Relaxed structures: Fm-3m RbH(100) on Fm-3m MgO(100)

1 cell of RbH(100) on 2 of MgO(100), with [01-1] along [001]; the film is strained by −0.7% and −0.7% in the plane and +0.3% along its normal. The learned potential PET-MAD placed the film on the substrate, for up to three pairs of terminations. DFT then relaxed up to 6 Å on each side of the interface, with the rest of the substrate held and the rest of the film rigid, and the same atoms of each slab alone.

The strained slab of Fm-3m RbH(100) alone (7 H and 7 Rb atoms), relaxed in r2SCAN+rVV10:
14
Lattice="2.9591 2.9591 0 -2.9591 2.9591 0 0 0 32" pbc="T T F"
Rb 0.019 2.955 7.043
H 0.011 5.902 7.121
Rb -2.925 2.947 10.028
H 0.027 2.941 10.018
H -2.917 2.942 13.002
Rb 0.042 2.942 13.002
Rb -2.917 2.942 15.992
H 0.042 2.942 15.992
H -2.917 2.942 18.982
Rb 0.042 2.942 18.982
H 0.041 2.943 21.984
Rb -2.907 2.95 21.969
H -2.924 2.934 24.88
Rb 0.04 2.94 24.957
